Relaxed point defects in Ag3Sn2Ge3P6 (I-43m)

Each is one defect in a periodic cell, named by the atoms that it adds and removes. Nearby atoms may have rearranged, and its site needn't be the most stable one. Unless it was free, the lattice is the bulk crystal's, which may come from another functional.

One interstitial Pd atom (Ag12Ge12P24PdSn8), loosely relaxed in r2SCAN:
57
Lattice="0 0 -10.5423 0 10.5423 0 10.5423 0 0" pbc="T T T"
Ge 5.242 2.642 -10.533
Ge 2.616 5.292 -10.514
Ge 7.876 5.28 -10.528
Ge 5.254 7.891 -10.51
P 9.294 3.936 -9.29
P 6.619 1.382 -9.159
P 1.366 6.729 -9.156
P 3.842 9.222 -9.218
P 3.922 3.956 -9.132
P 6.617 6.633 -9.09
Pd 8.88 1.668 -8.87
Ag 0.278 10.328 -8.639
Sn 8.394 8.429 -8.354
Sn 2.141 2.197 -8.346
Ge 5.242 0.008 -7.899
Ge 10.527 5.312 -7.899
Sn 3.133 7.488 -7.396
Sn 7.419 3.24 -7.297
Ag 5.213 5.293 -7.339
P 9.299 1.244 -6.603
P 3.921 1.412 -6.588
P 1.353 3.962 -6.579
P 9.099 6.597 -6.582
P 6.561 9.144 -6.588
P 1.316 9.222 -6.644
Ge 2.619 0.028 -5.25
Ge 7.873 0.012 -5.261
Ag 5.214 3.203 -5.25
Ag 3.169 5.26 -5.28
Ag 5.247 7.302 -5.277
Ge 10.514 7.899 -5.272
Ge 10.526 2.643 -5.229
Ag 7.278 5.327 -5.215
P 3.977 9.147 -3.993
P 6.618 1.453 -3.908
P 9.1 3.961 -3.944
P 1.401 6.612 -3.929
P 9.179 9.198 -3.883
P 1.366 1.385 -3.814
Ag 5.248 5.266 -3.24
Sn 3.135 3.144 -3.056
Sn 7.418 7.45 -3.092
Ge 5.253 0.033 -2.653
Ge 10.515 5.27 -2.641
Sn 2.257 8.344 -2.197
Ag 0.05 10.433 -2.185
Sn 8.394 2.19 -2.112
P 6.561 3.955 -1.395
P 3.978 6.548 -1.393
P 3.843 1.324 -1.32
P 1.318 3.895 -1.322
P 9.179 6.66 -1.343
P 6.608 9.203 -1.341
Ag 0.271 1.905 -0.216
Ag 8.498 10.328 -0.212
Ag 2.157 10.368 -0.177
Ag 0.051 8.357 -0.108
